Relaxed surfaces of N3Nb4Au2 (R-3m)

Miller indices refer to the conventional cell with roughly a = 3.0 Å, c = 46.4 Å. A slab's termination, or an adsorbate's site, needn't be the most stable one. Unless it was free, the lattice is the bulk crystal's, which may come from another functional.

A (0001) slab (2 Au, 3 N and 4 Nb atoms), relaxed in RPBE:
9
Lattice="2.9961 0 0 -1.498 2.5947 0 0 0 27.8974" pbc="T T F"
Au 0 0 7.383
Nb 0 1.73 9.672
N 0 0 11.123
Nb 0 1.73 12.547
N 0 0 13.949
Nb 1.498 0.865 15.35
N 0 0 16.774
Nb 1.498 0.865 18.226
Au 0 0 20.515

A (0001) slab with H added as an adsorbate (14 Au, 1 H, 21 N and 28 Nb atoms), relaxed in RPBE with the first 35 atoms held:
64
Lattice="-1.498 7.784 0 -7.4902 2.5947 0 0 0 27.8974" pbc="T T F"
Au 0 0 6.133
Au -4.494 2.595 6.133
Au -1.498 2.595 6.133
Au -5.992 5.189 6.133
Au -2.996 5.189 6.133
Au -7.49 7.784 6.133
Au -4.494 7.784 6.133
Nb -2.996 1.73 8.422
Nb -7.49 4.324 8.422
Nb -4.494 4.324 8.422
Nb -1.498 4.324 8.422
Nb -5.992 6.919 8.422
Nb -2.996 6.919 8.422
Nb -7.49 9.514 8.422
N 0 0 9.873
N -4.494 2.595 9.873
N -1.498 2.595 9.873
N -5.992 5.189 9.873
N -2.996 5.189 9.873
N -7.49 7.784 9.873
N -4.494 7.784 9.873
Nb -2.996 1.73 11.297
Nb -7.49 4.324 11.297
Nb -4.494 4.324 11.297
Nb -1.498 4.324 11.297
Nb -5.992 6.919 11.297
Nb -2.996 6.919 11.297
Nb -7.49 9.514 11.297
N 0 0 12.699
N -4.494 2.595 12.699
N -1.498 2.595 12.699
N -5.992 5.189 12.699
N -2.996 5.189 12.699
N -7.49 7.784 12.699
N -4.494 7.784 12.699
Nb -1.498 0.865 14.098
Nb -5.992 3.459 14.105
Nb -2.996 3.461 14.1
Nb -7.492 6.053 14.1
Nb -4.495 6.054 14.098
Nb -1.496 6.053 14.1
Nb -5.992 8.65 14.098
N -4.492 2.597 15.528
N -1.502 2.594 15.523
N -5.995 5.19 15.528
N -2.994 5.193 15.524
N -7.488 7.78 15.523
N -4.494 7.784 15.528
N -1.497 7.781 15.528
Nb -1.506 0.866 16.959
Nb -5.991 3.46 17.003
Nb -3.001 3.456 16.979
Nb -7.486 6.052 16.979
Nb -4.489 6.061 16.959
Nb -1.498 6.059 16.979
Nb -5.989 8.641 16.959
Au -0.008 0.006 19.25
Au -1.492 2.594 19.244
Au -3.001 5.182 19.242
Au -7.492 7.79 19.244
Au -4.495 2.583 19.252
Au -5.983 5.195 19.251
Au -4.493 7.783 19.368
H -4.486 7.779 21.011

A (0001) slab with H added as an adsorbate (14 Au, 1 H, 21 N and 28 Nb atoms), relaxed in RPBE with the first 35 atoms held:
64
Lattice="-1.498 7.784 0 -7.4902 2.5947 0 0 0 27.8974" pbc="T T F"
Au 0 0 6.133
Au -4.494 2.595 6.133
Au -1.498 2.595 6.133
Au -5.992 5.189 6.133
Au -2.996 5.189 6.133
Au -7.49 7.784 6.133
Au -4.494 7.784 6.133
Nb -2.996 1.73 8.422
Nb -7.49 4.324 8.422
Nb -4.494 4.324 8.422
Nb -1.498 4.324 8.422
Nb -5.992 6.919 8.422
Nb -2.996 6.919 8.422
Nb -7.49 9.514 8.422
N 0 0 9.873
N -4.494 2.595 9.873
N -1.498 2.595 9.873
N -5.992 5.189 9.873
N -2.996 5.189 9.873
N -7.49 7.784 9.873
N -4.494 7.784 9.873
Nb -2.996 1.73 11.297
Nb -7.49 4.324 11.297
Nb -4.494 4.324 11.297
Nb -1.498 4.324 11.297
Nb -5.992 6.919 11.297
Nb -2.996 6.919 11.297
Nb -7.49 9.514 11.297
N 0 0 12.699
N -4.494 2.595 12.699
N -1.498 2.595 12.699
N -5.992 5.189 12.699
N -2.996 5.189 12.699
N -7.49 7.784 12.699
N -4.494 7.784 12.699
Nb -1.497 0.864 14.1
Nb -5.992 3.461 14.102
Nb -2.996 3.46 14.1
Nb -7.491 6.052 14.102
Nb -4.495 6.055 14.099
Nb -1.498 6.053 14.1
Nb -5.993 8.649 14.099
N -4.495 2.599 15.528
N -1.498 2.593 15.53
N -5.992 5.191 15.525
N -2.996 5.193 15.521
N -7.492 7.784 15.524
N -4.495 7.781 15.525
N -1.497 7.778 15.523
Nb -1.5 0.857 16.966
Nb -5.986 3.452 16.984
Nb -3.001 3.47 16.965
Nb -7.477 6.05 16.984
Nb -4.495 6.06 16.974
Nb -1.502 6.061 16.979
Nb -5.999 8.646 16.964
Au -1.466 2.609 19.214
Au -7.531 7.776 19.246
Au -0.004 0.003 19.265
Au -4.469 2.542 19.298
Au -5.962 5.166 19.272
Au -3.016 5.211 19.278
Au -4.536 7.82 19.296
H -3.727 1.304 20.505

A (0001) slab with H added as an adsorbate (14 Au, 1 H, 21 N and 28 Nb atoms), relaxed in RPBE with the first 35 atoms held:
64
Lattice="-1.498 7.784 0 -7.4902 2.5947 0 0 0 27.8974" pbc="T T F"
Au 0 0 6.133
Au -4.494 2.595 6.133
Au -1.498 2.595 6.133
Au -5.992 5.189 6.133
Au -2.996 5.189 6.133
Au -7.49 7.784 6.133
Au -4.494 7.784 6.133
Nb -2.996 1.73 8.422
Nb -7.49 4.324 8.422
Nb -4.494 4.324 8.422
Nb -1.498 4.324 8.422
Nb -5.992 6.919 8.422
Nb -2.996 6.919 8.422
Nb -7.49 9.514 8.422
N 0 0 9.873
N -4.494 2.595 9.873
N -1.498 2.595 9.873
N -5.992 5.189 9.873
N -2.996 5.189 9.873
N -7.49 7.784 9.873
N -4.494 7.784 9.873
Nb -2.996 1.73 11.297
Nb -7.49 4.324 11.297
Nb -4.494 4.324 11.297
Nb -1.498 4.324 11.297
Nb -5.992 6.919 11.297
Nb -2.996 6.919 11.297
Nb -7.49 9.514 11.297
N 0 0 12.699
N -4.494 2.595 12.699
N -1.498 2.595 12.699
N -5.992 5.189 12.699
N -2.996 5.189 12.699
N -7.49 7.784 12.699
N -4.494 7.784 12.699
Nb -1.498 0.865 14.098
Nb -5.991 3.459 14.101
Nb -2.996 3.461 14.101
Nb -7.491 6.055 14.1
Nb -4.496 6.053 14.101
Nb -1.497 6.054 14.1
Nb -5.992 8.648 14.1
N -4.493 2.592 15.527
N -1.497 2.598 15.525
N -5.995 5.19 15.527
N -2.995 5.191 15.527
N -7.49 7.784 15.522
N -4.497 7.783 15.525
N -8.986 10.376 15.525
Nb -1.498 0.865 16.962
Nb -6 3.464 16.979
Nb -2.996 3.45 16.979
Nb -7.491 6.055 16.974
Nb -4.486 6.059 16.979
Nb -1.497 6.054 16.974
Nb -5.993 8.648 16.974
Au -4.53 2.598 19.254
Au -1.489 2.562 19.284
Au -5.971 5.218 19.254
Au -2.981 5.157 19.254
Au -7.49 7.784 19.287
Au -4.47 7.808 19.284
Au -1.531 7.793 19.284
H -1.498 0.865 20.36

A (0001) slab with OH added as an adsorbate (14 Au, 1 H, 21 N, 28 Nb and 1 O atoms), relaxed in RPBE with the first 35 atoms held:
65
Lattice="-1.498 7.784 0 -7.4902 2.5947 0 0 0 27.8974" pbc="T T F"
Au 0 0 6.133
Au -4.494 2.595 6.133
Au -1.498 2.595 6.133
Au -5.992 5.189 6.133
Au -2.996 5.189 6.133
Au -7.49 7.784 6.133
Au -4.494 7.784 6.133
Nb -2.996 1.73 8.422
Nb -7.49 4.324 8.422
Nb -4.494 4.324 8.422
Nb -1.498 4.324 8.422
Nb -5.992 6.919 8.422
Nb -2.996 6.919 8.422
Nb -7.49 9.514 8.422
N 0 0 9.873
N -4.494 2.595 9.873
N -1.498 2.595 9.873
N -5.992 5.189 9.873
N -2.996 5.189 9.873
N -7.49 7.784 9.873
N -4.494 7.784 9.873
Nb -2.996 1.73 11.297
Nb -7.49 4.324 11.297
Nb -4.494 4.324 11.297
Nb -1.498 4.324 11.297
Nb -5.992 6.919 11.297
Nb -2.996 6.919 11.297
Nb -7.49 9.514 11.297
N 0 0 12.699
N -4.494 2.595 12.699
N -1.498 2.595 12.699
N -5.992 5.189 12.699
N -2.996 5.189 12.699
N -7.49 7.784 12.699
N -4.494 7.784 12.699
Nb -1.498 0.864 14.098
Nb -5.992 3.459 14.096
Nb -2.994 3.46 14.1
Nb -7.49 6.055 14.098
Nb -4.494 6.053 14.099
Nb -1.499 6.054 14.103
Nb -5.991 8.649 14.098
N -4.492 2.596 15.522
N -1.495 2.595 15.525
N -5.992 5.19 15.532
N -3 5.19 15.527
N -7.487 7.789 15.527
N -4.498 7.781 15.521
N -1.503 7.781 15.536
Nb -5.974 3.449 16.948
Nb -1.509 0.859 16.963
Nb -2.995 3.47 16.99
Nb -7.49 6.061 16.963
Nb -4.496 6.055 16.974
Nb -1.505 6.057 16.996
Nb -5.993 8.644 16.982
Au -4.447 2.544 19.235
Au -7.472 2.618 19.245
Au -1.537 2.635 19.205
Au -5.993 5.153 19.238
Au -2.996 5.201 19.283
Au -7.49 7.778 19.26
Au -4.493 7.774 19.27
O -6.701 3.877 21.088
H -7.437 4.308 21.555

A (0001) slab with OH added as an adsorbate (14 Au, 1 H, 21 N, 28 Nb and 1 O atoms), relaxed in RPBE with the first 35 atoms held:
65
Lattice="-1.498 7.784 0 -7.4902 2.5947 0 0 0 27.8974" pbc="T T F"
Au 0 0 6.133
Au -4.494 2.595 6.133
Au -1.498 2.595 6.133
Au -5.992 5.189 6.133
Au -2.996 5.189 6.133
Au -7.49 7.784 6.133
Au -4.494 7.784 6.133
Nb -2.996 1.73 8.422
Nb -7.49 4.324 8.422
Nb -4.494 4.324 8.422
Nb -1.498 4.324 8.422
Nb -5.992 6.919 8.422
Nb -2.996 6.919 8.422
Nb -7.49 9.514 8.422
N 0 0 9.873
N -4.494 2.595 9.873
N -1.498 2.595 9.873
N -5.992 5.189 9.873
N -2.996 5.189 9.873
N -7.49 7.784 9.873
N -4.494 7.784 9.873
Nb -2.996 1.73 11.297
Nb -7.49 4.324 11.297
Nb -4.494 4.324 11.297
Nb -1.498 4.324 11.297
Nb -5.992 6.919 11.297
Nb -2.996 6.919 11.297
Nb -7.49 9.514 11.297
N 0 0 12.699
N -4.494 2.595 12.699
N -1.498 2.595 12.699
N -5.992 5.189 12.699
N -2.996 5.189 12.699
N -7.49 7.784 12.699
N -4.494 7.784 12.699
Nb -1.497 0.864 14.097
Nb -5.991 3.46 14.1
Nb -2.996 3.461 14.097
Nb -7.49 6.053 14.101
Nb -4.495 6.055 14.101
Nb -1.498 6.054 14.101
Nb -5.993 8.649 14.097
N -4.495 2.597 15.531
N -1.496 2.594 15.531
N -5.992 5.189 15.521
N -2.995 5.192 15.524
N -7.493 7.783 15.523
N -4.495 7.782 15.531
N -8.987 10.377 15.523
Nb -1.49 0.859 16.957
Nb -5.999 3.47 16.989
Nb -2.995 3.469 16.956
Nb -4.5 6.043 16.992
Nb -7.478 6.054 16.991
Nb -1.498 6.054 16.989
Nb -6.001 8.645 16.955
Au -4.536 2.63 19.204
Au -1.448 2.612 19.206
Au -4.505 7.733 19.204
Au -5.991 5.187 19.314
Au -2.98 5.197 19.265
Au -7.505 7.794 19.263
Au -1.498 7.766 19.266
O -3.004 1.731 20.853
H -3.012 1.726 21.826

A (0001) slab with OH added as an adsorbate (14 Au, 1 H, 21 N, 28 Nb and 1 O atoms), relaxed in RPBE with the first 35 atoms held:
65
Lattice="-1.498 7.784 0 -7.4902 2.5947 0 0 0 27.8974" pbc="T T F"
Au 0 0 6.133
Au -4.494 2.595 6.133
Au -1.498 2.595 6.133
Au -5.992 5.189 6.133
Au -2.996 5.189 6.133
Au -7.49 7.784 6.133
Au -4.494 7.784 6.133
Nb -2.996 1.73 8.422
Nb -7.49 4.324 8.422
Nb -4.494 4.324 8.422
Nb -1.498 4.324 8.422
Nb -5.992 6.919 8.422
Nb -2.996 6.919 8.422
Nb -7.49 9.514 8.422
N 0 0 9.873
N -4.494 2.595 9.873
N -1.498 2.595 9.873
N -5.992 5.189 9.873
N -2.996 5.189 9.873
N -7.49 7.784 9.873
N -4.494 7.784 9.873
Nb -2.996 1.73 11.297
Nb -7.49 4.324 11.297
Nb -4.494 4.324 11.297
Nb -1.498 4.324 11.297
Nb -5.992 6.919 11.297
Nb -2.996 6.919 11.297
Nb -7.49 9.514 11.297
N 0 0 12.699
N -4.494 2.595 12.699
N -1.498 2.595 12.699
N -5.992 5.189 12.699
N -2.996 5.189 12.699
N -7.49 7.784 12.699
N -4.494 7.784 12.699
Nb -1.498 0.866 14.098
Nb -5.992 3.459 14.098
Nb -2.996 3.459 14.104
Nb -7.491 6.056 14.099
Nb -4.496 6.054 14.098
Nb -1.499 6.054 14.097
Nb -5.991 8.649 14.1
N 0 0 15.532
N -4.494 2.591 15.531
N -1.496 2.596 15.527
N -5.998 5.188 15.521
N -2.999 5.189 15.528
N -7.49 7.787 15.525
N -4.489 7.78 15.526
Nb -1.492 0.868 16.963
Nb -6 3.467 16.963
Nb -2.996 3.459 17.008
Nb -4.495 6.047 16.973
Nb -7.495 6.051 16.983
Nb -1.496 6.058 16.953
Nb -5.988 8.651 16.974
Au -4.484 2.603 19.249
Au -3 5.177 19.241
Au -7.497 7.754 19.228
Au -4.511 7.802 19.232
Au -7.489 2.617 19.277
Au -1.503 2.61 19.267
Au -5.974 5.209 19.25
O -1.482 7.537 21.376
H -7.451 3.223 21.799
